Relaxed structures from a DFT study of HfCp2Me2 adsorbed on Si(100)-(2×1), with one OH and one H on each dimer, and every OH on the same side of the row

They can include metastable forms and reference structures, such as a clean host or a free molecule. Learned potentials proposed many of the starting structures, and made any amorphous part.

A slab (C12H40HfO4Si56), relaxed in r2SCAN+rVV10 with the first 32 atoms held:
113
Lattice="10.8715 0 0 0 10.8715 0 0 0 32" pbc="T T F"
H 0.806 0.806 5.006
H 6.239 0.804 5
H 1.912 1.912 5.006
H 7.35 1.914 5
H 3.524 3.524 5.006
H 8.957 3.522 5
H 4.63 4.63 5.006
H 10.068 4.632 5
H 0.804 6.239 5
H 6.242 6.242 5.006
H 7.348 7.348 5.006
H 1.914 7.35 5
H 3.522 8.957 5
H 8.959 8.959 5.006
H 4.632 10.068 5
H 10.066 10.066 5.006
Si 0 0 5.928
Si 5.436 0 5.928
Si 2.718 2.718 5.928
Si 8.154 2.718 5.928
Si 0 5.436 5.928
Si 5.436 5.436 5.928
Si 2.718 8.154 5.928
Si 8.154 8.154 5.928
Si 4.077 1.359 7.287
Si 9.513 1.359 7.287
Si 1.359 4.077 7.287
Si 6.795 4.077 7.287
Si 4.077 6.795 7.287
Si 9.513 6.795 7.287
Si 1.359 9.513 7.287
Si 6.795 9.513 7.287
Si 8.134 0.025 8.643
Si 5.464 2.704 8.645
Si 10.845 2.74 8.643
Si 8.166 5.409 8.646
Si 2.695 5.463 8.642
Si 0.027 8.139 8.644
Si 5.412 8.174 8.643
Si 2.733 10.843 8.643
Si 1.344 1.347 9.918
Si 4.089 4.098 9.919
Si 6.779 6.785 9.928
Si 9.522 9.525 9.924
Si 6.808 1.37 10.078
Si 9.501 4.069 10.081
Si 1.362 6.8 10.08
Si 4.071 9.504 10.078
Si 2.743 2.697 11.189
Si 8.181 8.125 11.208
Si 10.857 0.015 11.279
Si 5.423 5.449 11.29
Si 5.448 10.867 11.445
Si 8.159 2.714 11.511
Si 10.866 5.433 11.455
Si 2.723 8.144 11.497
Si 1.444 3.988 12.635
Si 6.886 9.425 12.648
Si 4.033 1.431 12.683
Si 9.447 6.852 12.725
Si 1.292 9.58 12.729
Si 9.577 1.298 12.813
Si 6.726 4.153 12.753
Si 4.129 6.734 12.816
Si 2.248 0.513 13.892
Si 0.568 2.245 13.946
Si 4.924 3.212 13.939
Si 3.172 4.885 13.95
Si 10.367 8.65 13.931
Si 7.649 5.954 13.96
Si 5.967 7.705 13.962
Si 8.618 10.332 13.963
H 2.675 0.19 15.281
H 5.267 2.814 15.338
H 10.747 8.262 15.322
H 8.033 5.599 15.361
O 0.379 2.852 15.489
O 2.582 5.19 15.478
O 5.731 8.387 15.464
O 8.079 10.656 15.502
H 1.893 4.557 15.732
H 7.295 10.148 15.752
H 2.48 8.776 15.864
H 4.997 8.101 16.021
H 0.253 2.172 16.171
H 0.313 10.734 16.301
C 2.797 8.702 16.895
H 9.162 9.186 17.208
C 0.525 0.172 17.331
H 1.353 0.889 17.314
H 10.551 6.885 17.259
H 3.62 10.732 17.32
H 2.262 6.614 17.408
H 10.497 0.656 17.728
C 2.66 7.565 17.721
C 3.389 9.737 17.667
C 10.341 7.52 18.107
C 9.592 8.718 18.081
Hf 1.099 9.31 18.664
C 3.142 7.902 19.008
C 3.606 9.239 18.967
C 10.753 7.29 19.446
C 9.55 9.232 19.395
H 9.089 10.161 19.695
H 0.466 6.452 19.794
H 4.035 9.784 19.792
H 3.172 7.246 19.866
H 2.138 0.513 20.242
C 10.26 8.349 20.24
C 1.423 10.588 20.476
H 0.49 0.19 20.797
H 10.422 8.479 21.299
H 1.823 10.051 21.344

A slab (C12H40HfO4Si56), relaxed in r2SCAN+rVV10 with the first 32 atoms held:
113
Lattice="10.8715 0 0 0 10.8715 0 0 0 32" pbc="T T F"
H 0.806 0.806 5.006
H 6.239 0.804 5
H 1.912 1.912 5.006
H 7.35 1.914 5
H 3.524 3.524 5.006
H 8.957 3.522 5
H 4.63 4.63 5.006
H 10.068 4.632 5
H 0.804 6.239 5
H 6.242 6.242 5.006
H 7.348 7.348 5.006
H 1.914 7.35 5
H 3.522 8.957 5
H 8.959 8.959 5.006
H 4.632 10.068 5
H 10.066 10.066 5.006
Si 0 0 5.928
Si 5.436 0 5.928
Si 2.718 2.718 5.928
Si 8.154 2.718 5.928
Si 0 5.436 5.928
Si 5.436 5.436 5.928
Si 2.718 8.154 5.928
Si 8.154 8.154 5.928
Si 4.077 1.359 7.287
Si 9.513 1.359 7.287
Si 1.359 4.077 7.287
Si 6.795 4.077 7.287
Si 4.077 6.795 7.287
Si 9.513 6.795 7.287
Si 1.359 9.513 7.287
Si 6.795 9.513 7.287
Si 8.135 0.025 8.643
Si 5.464 2.704 8.646
Si 10.845 2.74 8.643
Si 8.167 5.409 8.646
Si 2.696 5.463 8.641
Si 0.028 8.139 8.644
Si 5.413 8.173 8.643
Si 2.734 10.843 8.643
Si 1.346 1.349 9.918
Si 4.089 4.099 9.92
Si 6.78 6.784 9.928
Si 9.523 9.525 9.923
Si 6.809 1.369 10.078
Si 9.502 4.068 10.081
Si 1.364 6.799 10.079
Si 4.073 9.504 10.078
Si 2.744 2.698 11.191
Si 8.183 8.125 11.207
Si 10.858 0.015 11.277
Si 5.424 5.449 11.291
Si 5.451 10.866 11.446
Si 8.16 2.713 11.511
Si 10.869 5.431 11.454
Si 2.727 8.143 11.495
Si 1.445 3.988 12.64
Si 6.889 9.424 12.649
Si 4.035 1.431 12.684
Si 9.45 6.85 12.721
Si 1.295 9.579 12.723
Si 9.578 1.296 12.813
Si 6.727 4.151 12.753
Si 4.133 6.736 12.817
Si 2.249 0.511 13.889
Si 0.568 2.243 13.947
Si 4.925 3.212 13.941
Si 10.373 8.647 13.925
Si 3.174 4.888 13.953
Si 7.654 5.951 13.958
Si 5.974 7.703 13.963
Si 8.624 10.329 13.964
H 2.672 0.185 15.277
H 5.27 2.814 15.34
H 10.762 8.256 15.312
H 8.039 5.596 15.358
O 0.378 2.841 15.492
O 2.586 5.201 15.482
O 5.749 8.382 15.468
O 8.09 10.65 15.506
H 1.897 4.571 15.741
H 7.313 10.134 15.762
H 2.55 8.748 15.872
H 5.016 8.102 16.03
H 0.246 2.159 16.172
H 0.35 10.702 16.3
C 2.873 8.71 16.904
H 10.723 6.816 17.195
H 9.24 9.059 17.152
C 0.527 0.134 17.339
H 1.327 0.882 17.348
H 3.603 10.783 17.287
H 2.435 6.609 17.461
H 10.473 0.578 17.722
C 3.415 9.786 17.654
C 2.791 7.583 17.754
C 10.472 7.429 18.048
C 9.674 8.596 18.026
Hf 1.146 9.274 18.657
C 3.254 7.969 19.033
C 3.654 9.326 18.964
C 9.589 9.088 19.346
C 10.87 7.197 19.39
H 0.609 6.377 19.737
H 9.084 9.993 19.65
H 4.056 9.908 19.778
H 3.311 7.336 19.906
C 10.319 8.223 20.191
H 2.073 0.497 20.275
C 1.393 10.536 20.492
H 0.438 0.091 20.812
H 10.456 8.342 21.254
H 1.811 10.006 21.355

A slab (C12H40HfO4Si56), relaxed in r2SCAN+rVV10 with the first 32 atoms held:
113
Lattice="10.8715 0 0 0 10.8715 0 0 0 32" pbc="T T F"
H 0.806 0.806 5.006
H 6.239 0.804 5
H 1.912 1.912 5.006
H 7.35 1.914 5
H 3.524 3.524 5.006
H 8.957 3.522 5
H 4.63 4.63 5.006
H 10.068 4.632 5
H 0.804 6.239 5
H 6.242 6.242 5.006
H 7.348 7.348 5.006
H 1.914 7.35 5
H 3.522 8.957 5
H 8.959 8.959 5.006
H 4.632 10.068 5
H 10.066 10.066 5.006
Si 0 0 5.928
Si 5.436 0 5.928
Si 2.718 2.718 5.928
Si 8.154 2.718 5.928
Si 0 5.436 5.928
Si 5.436 5.436 5.928
Si 2.718 8.154 5.928
Si 8.154 8.154 5.928
Si 4.077 1.359 7.287
Si 9.513 1.359 7.287
Si 1.359 4.077 7.287
Si 6.795 4.077 7.287
Si 4.077 6.795 7.287
Si 9.513 6.795 7.287
Si 1.359 9.513 7.287
Si 6.795 9.513 7.287
Si 8.132 0.022 8.645
Si 5.456 2.696 8.645
Si 10.849 2.742 8.641
Si 8.173 5.421 8.645
Si 2.695 5.46 8.644
Si 0.02 8.131 8.646
Si 5.413 8.176 8.644
Si 2.745 10.846 8.641
Si 1.363 1.357 9.91
Si 4.074 4.079 9.923
Si 6.791 6.801 9.93
Si 9.507 9.507 9.927
Si 6.793 1.355 10.079
Si 9.515 4.084 10.072
Si 1.361 6.797 10.082
Si 4.079 9.51 10.082
Si 2.721 2.707 11.235
Si 5.443 5.427 11.246
Si 0.021 10.856 11.226
Si 8.146 8.156 11.261
Si 8.16 2.72 11.461
Si 0.004 5.435 11.477
Si 2.727 8.147 11.484
Si 5.445 10.858 11.483
Si 9.596 1.284 12.682
Si 4.016 1.423 12.713
Si 1.43 3.997 12.721
Si 6.738 4.139 12.723
Si 4.154 6.717 12.737
Si 9.445 6.861 12.729
Si 1.3 9.579 12.733
Si 6.855 9.437 12.769
Si 2.222 0.515 13.932
Si 0.483 2.209 13.94
Si 4.949 3.204 13.93
Si 3.233 4.902 13.937
Si 7.663 5.924 13.948
Si 10.353 8.674 13.922
Si 8.657 10.405 13.945
Si 5.945 7.619 13.995
H 2.612 0.158 15.331
H 5.305 2.837 15.333
H 8.037 5.535 15.34
H 10.705 8.314 15.327
O 8.236 0.009 15.478
O 10.763 2.549 15.459
O 2.749 5.226 15.494
O 5.591 7.907 15.586
H 4.71 8.229 15.821
H 8.783 0.705 15.861
H 3.014 6.076 15.867
H 2.233 7.981 15.874
H 0.386 3.164 16.013
H 0.41 6.041 16.041
H 0.554 10.508 16.456
C 2.56 8.132 16.91
H 3.111 9.077 16.956
C 0.164 6.062 17.092
H 9.065 7.094 17.131
H 3.248 7.329 17.212
H 9.143 9.534 17.462
C 0.344 10.333 17.5
C 9.879 6.631 17.668
H 1.932 5.079 18.014
C 10.021 9.8 18.03
C 0.968 5.549 18.136
H 2.243 0.076 18.485
Hf 0.897 8.066 18.461
C 1.235 10.571 18.572
C 9.965 6.462 19.073
C 0.302 5.787 19.359
C 10.176 9.707 19.437
H 9.226 6.776 19.795
C 0.59 10.195 19.769
H 2.915 6.9 20.043
H 9.433 9.351 20.134
C 2.336 7.822 20.161
H 3.041 8.661 20.172
H 0.664 5.522 20.339
H 1.014 10.246 20.759
H 1.877 7.783 21.155

A slab (C12H40HfO4Si56), relaxed in r2SCAN+rVV10 with the first 32 atoms held:
113
Lattice="10.8715 0 0 0 10.8715 0 0 0 32" pbc="T T F"
H 0.806 0.806 5.006
H 6.239 0.804 5
H 1.912 1.912 5.006
H 7.35 1.914 5
H 3.524 3.524 5.006
H 8.957 3.522 5
H 4.63 4.63 5.006
H 10.068 4.632 5
H 0.804 6.239 5
H 6.242 6.242 5.006
H 7.348 7.348 5.006
H 1.914 7.35 5
H 3.522 8.957 5
H 8.959 8.959 5.006
H 4.632 10.068 5
H 10.066 10.066 5.006
Si 0 0 5.928
Si 5.436 0 5.928
Si 2.718 2.718 5.928
Si 8.154 2.718 5.928
Si 0 5.436 5.928
Si 5.436 5.436 5.928
Si 2.718 8.154 5.928
Si 8.154 8.154 5.928
Si 4.077 1.359 7.287
Si 9.513 1.359 7.287
Si 1.359 4.077 7.287
Si 6.795 4.077 7.287
Si 4.077 6.795 7.287
Si 9.513 6.795 7.287
Si 1.359 9.513 7.287
Si 6.795 9.513 7.287
Si 8.135 0.023 8.643
Si 5.466 2.702 8.644
Si 10.846 2.739 8.641
Si 8.17 5.407 8.644
Si 2.697 5.462 8.643
Si 0.029 8.141 8.646
Si 5.412 8.173 8.642
Si 2.732 10.843 8.646
Si 1.338 1.347 9.922
Si 4.089 4.091 9.918
Si 6.784 6.784 9.922
Si 9.525 9.528 9.928
Si 6.805 1.362 10.078
Si 9.51 4.071 10.079
Si 1.37 6.806 10.081
Si 4.068 9.499 10.079
Si 2.742 2.692 11.191
Si 8.184 8.124 11.206
Si 10.859 0.012 11.293
Si 5.422 5.45 11.277
Si 5.444 10.856 11.446
Si 8.168 2.708 11.496
Si 0.008 5.438 11.454
Si 2.725 8.147 11.511
Si 1.452 3.992 12.639
Si 6.886 9.417 12.649
Si 4.008 1.401 12.685
Si 6.731 4.141 12.72
Si 9.46 6.856 12.72
Si 9.574 1.303 12.823
Si 4.143 6.73 12.816
Si 1.287 9.58 12.753
Si 2.227 0.51 13.941
Si 4.929 3.187 13.888
Si 3.199 4.866 13.948
Si 7.662 5.933 13.923
Si 0.553 2.264 13.953
Si 5.984 7.683 13.965
Si 10.36 8.651 13.958
Si 8.607 10.328 13.964
H 2.625 0.166 15.34
H 5.258 2.769 15.277
H 8.051 5.545 15.311
H 10.713 8.265 15.358
O 0.251 2.858 15.482
O 2.603 5.049 15.497
O 5.671 8.213 15.509
O 7.932 10.538 15.473
H 0.886 3.546 15.732
H 7.582 2.877 15.838
H 6.19 8.989 15.763
H 8.181 0.42 16.023
H 3.284 5.173 16.178
H 5.615 5.076 16.344
C 7.627 2.529 16.861
H 5.554 1.794 17.242
H 9.499 5.546 17.158
H 7.256 7.029 17.209
H 9.733 2.944 17.413
H 4.577 4.06 17.369
C 5.325 4.86 17.38
C 6.553 1.971 17.607
C 8.76 2.584 17.705
H 4.881 5.77 17.797
C 8.908 5.777 18.032
C 7.74 6.573 18.06
Hf 7.08 4.214 18.652
C 7.023 1.698 18.906
C 8.382 2.091 18.974
C 9.176 5.347 19.358
C 7.283 6.625 19.394
H 6.447 1.278 19.714
H 10.005 4.73 19.668
H 6.386 7.12 19.734
H 9.022 2.012 19.84
C 8.171 5.875 20.197
H 5.03 3.249 20.305
C 5.868 3.924 20.512
H 5.451 4.871 20.868
H 6.424 3.485 21.349
H 8.078 5.711 21.259

A slab (C12H40HfO4Si56), relaxed in r2SCAN+rVV10 with the first 32 atoms held:
113
Lattice="10.8715 0 0 0 10.8715 0 0 0 32" pbc="T T F"
H 0.806 0.806 5.006
H 6.239 0.804 5
H 1.912 1.912 5.006
H 7.35 1.914 5
H 3.524 3.524 5.006
H 8.957 3.522 5
H 4.63 4.63 5.006
H 10.068 4.632 5
H 0.804 6.239 5
H 6.242 6.242 5.006
H 7.348 7.348 5.006
H 1.914 7.35 5
H 3.522 8.957 5
H 8.959 8.959 5.006
H 4.632 10.068 5
H 10.066 10.066 5.006
Si 0 0 5.928
Si 5.436 0 5.928
Si 2.718 2.718 5.928
Si 8.154 2.718 5.928
Si 0 5.436 5.928
Si 5.436 5.436 5.928
Si 2.718 8.154 5.928
Si 8.154 8.154 5.928
Si 4.077 1.359 7.287
Si 9.513 1.359 7.287
Si 1.359 4.077 7.287
Si 6.795 4.077 7.287
Si 4.077 6.795 7.287
Si 9.513 6.795 7.287
Si 1.359 9.513 7.287
Si 6.795 9.513 7.287
Si 8.129 0.022 8.641
Si 5.444 2.699 8.646
Si 10.853 2.741 8.646
Si 8.182 5.417 8.642
Si 2.696 5.455 8.646
Si 0.026 8.118 8.639
Si 5.412 8.181 8.643
Si 2.742 10.858 8.646
Si 1.372 1.374 9.932
Si 4.058 4.071 9.941
Si 6.799 6.801 9.914
Si 9.513 9.499 9.901
Si 6.782 1.359 10.07
Si 9.524 4.086 10.079
Si 1.36 6.783 10.086
Si 4.077 9.521 10.082
Si 5.458 5.42 11.222
Si 8.162 8.152 11.239
Si 0.029 10.834 11.198
Si 2.7 2.732 11.305
Si 8.151 2.72 11.443
Si 5.428 0.011 11.489
Si 0.017 5.421 11.508
Si 2.723 8.148 11.468
Si 9.578 1.255 12.619
Si 6.739 4.141 12.716
Si 4.167 6.715 12.688
Si 9.45 6.864 12.723
Si 6.865 9.447 12.722
Si 1.3 9.571 12.722
Si 4.005 1.435 12.768
Si 1.404 4.001 12.844
Si 0.426 2.117 13.948
Si 7.662 5.933 13.928
Si 5.95 7.639 13.925
Si 10.358 8.671 13.921
Si 8.661 10.394 13.916
Si 2.208 0.484 13.96
Si 4.961 3.233 13.962
Si 3.26 4.963 13.981
H 5.401 2.875 15.343
H 8.01 5.572 15.337
H 10.706 8.319 15.329
O 8.23 0.019 15.441
H 2.547 0.09 15.36
O 10.556 2.245 15.444
O 2.957 5.626 15.514
O 5.449 8.014 15.468
H 3.149 6.575 15.564
H 8.794 0.726 15.785
H 1.722 3.49 15.897
H 5.938 8.706 15.924
H 0.302 2.455 16.158
H 3.382 3.144 16.328
H 10.392 4.883 16.333
H 1.783 7.871 16.355
C 2.399 3.365 16.75
H 3.47 7.926 16.877
C 2.462 7.618 17.181
H 2.1 2.477 17.32
C 10.691 5.116 17.345
H 5.417 5.833 17.365
H 10.693 7.335 17.372
Hf 2.302 5.388 17.88
C 10.846 6.404 17.891
H 2.183 8.282 18.007
H 4.746 3.336 18.092
C 4.809 5.553 18.213
H 0.072 3.101 18.279
C 0.116 4.175 18.364
C 4.447 4.243 18.589
C 4.215 6.45 19.134
H 4.302 7.524 19.115
C 0.402 6.268 19.232
C 0.467 4.883 19.527
C 3.595 4.326 19.712
H 0.615 7.077 19.912
C 3.467 5.698 20.059
H 3.147 3.491 20.228
H 0.741 4.447 20.475
H 2.896 6.095 20.884
